Relaxed crystal structures

Li2CoS2 (Fdd2), relaxed in r2SCAN:
{"group": "Fdd2", "cell": {"a": 8.187, "b": 7.783, "c": 10.694}, "sites": [["Co", "8a", 0, 0, 0], ["Li", "8a", 0, 0, 0.5284], ["Li", "8a", 0, 0, 0.2617], ["S", "16b", 0.2294, 0.0067, 0.1293]]}

Li2CoF5 (C2/c), relaxed in r2SCAN:
{"group": "C2/c", "cell": {"a": 9.871, "b": 5.05, "c": 7.058, "beta": 112.16}, "sites": [["Co", "4a", 0, 0, 0], ["Li", "8f", 0.3707, -0.0167, 0.7763], ["F", "4e", 0, 0.1809, 0.25], ["F", "8f", 0.0833, 0.3285, 0.9522], ["F", "8f", 0.1822, 0.8605, 0.1442]]}

Li2CoOSe (I4/mmm), relaxed in r2SCAN:
{"group": "I4/mmm", "cell": {"a": 7.91, "c": 7.792}, "sites": [["Co", "8i", 0.2545, 0, 0], ["Li", "8j", 0.2576, 0.5, 0], ["Li", "8f", 0.25, 0.25, 0.25], ["O", "8h", 0.25, 0.25, 0], ["Se", "4e", 0, 0, 0.238], ["Se", "4d", 0, 0.5, 0.25]]}

Li2CoF6 (P42/mnm), relaxed in r2SCAN:
{"group": "P4_2/mnm", "cell": {"a": 4.513, "c": 8.735}, "sites": [["Co", "2a", 0, 0, 0], ["Li", "4e", 0, 0, 0.3343], ["F", "4f", 0.2782, 0.2782, 0], ["F", "8j", 0.3107, 0.3107, 0.3483]]}

Li2CoOS (Imm2), relaxed in r2SCAN:
{"group": "Imm2", "cell": {"a": 7.699, "b": 7.749, "c": 7.754}, "sites": [["Li", "2a", 0, 0, 0], ["Li", "2a", 0, 0, 0.436], ["Li", "4d", 0, 0.2104, 0.7137], ["Li", "8e", 0.2491, 0.2539, 0.461], ["Co", "2b", 0, 0.5, 0.5163], ["Co", "2b", 0, 0.5, 0.94], ["Co", "4d", 0, 0.2867, 0.2129], ["O", "4d", 0, 0.245, 0.9596], ["O", "4d", 0, 0.251, 0.4616], ["S", "4c", 0.2596, 0, 0.2107], ["S", "4c", 0.2664, 0, 0.7008]]}

Li2CoOS (Pmc21), relaxed in r2SCAN:
{"group": "Pmc2_1", "cell": {"a": 3.878, "b": 5.503, "c": 5.423}, "sites": [["Co", "2a", 0, 0.9361, 0.04], ["Li", "2a", 0, 0.453, 0.9332], ["Li", "2b", 0.5, 0.2607, 0.2185], ["O", "2a", 0, 0.2397, 0.224], ["S", "2b", 0.5, 0.7511, 0.2141]]}

Li2CoOSe (Pmc21), relaxed in r2SCAN:
{"group": "Pmc2_1", "cell": {"a": 3.961, "b": 5.617, "c": 5.545}, "sites": [["Co", "2a", 0, 0.9637, 0.04], ["Li", "2a", 0, 0.477, 0.9843], ["Li", "2b", 0.5, 0.2557, 0.2494], ["O", "2a", 0, 0.2439, 0.2519], ["Se", "2b", 0.5, 0.7594, 0.2476]]}
